Relaxed surfaces of Y4Ga2O9 (C2/m)

Miller indices refer to the conventional cell with roughly a = 13.4 Å, b = 3.4 Å, c = 8.3 Å, beta = 100.0°. A slab's termination, or an adsorbate's site, needn't be the most stable one. Unless it was free, the lattice is the bulk crystal's, which may come from another functional.

A (20-1) slab (4 Ga, 18 O and 8 Y atoms), relaxed in r2SCAN with the first 12 atoms held:
30
Lattice="3.3993 0 0 1.6997 9.3368 0 0 0 25.8328" pbc="T T F"
O 3.399 5.195 11.054
Y 1.7 3.843 11.281
Y 3.399 7.442 11.321
Ga 3.399 0.944 11.483
O 1.7 8.592 12.248
O 1.7 1.708 12.324
O 1.7 4.364 13.508
O 3.399 6.817 13.585
Ga 3.399 5.129 14.35
Y 1.7 7.968 14.511
Y 1.7 2.229 14.552
O 3.399 0.877 14.779
O 3.399 7.4 7.534
O 3.399 0.616 7.837
Ga 1.7 8.141 8.1
O 1.7 4.096 8.641
Y 3.399 5.464 8.744
Y 1.7 1.674 8.76
O 1.7 6.972 9.627
O 1.7 0.131 10.251
O 3.399 2.449 10.283
O 3.399 3.624 15.55
O 1.7 5.942 15.581
O 3.399 8.437 16.206
Y 3.399 0.609 17.089
Y 1.7 4.399 17.073
O 1.7 1.977 17.192
Ga 3.399 7.269 17.733
O 3.399 5.457 17.996
O 1.7 8.009 18.298
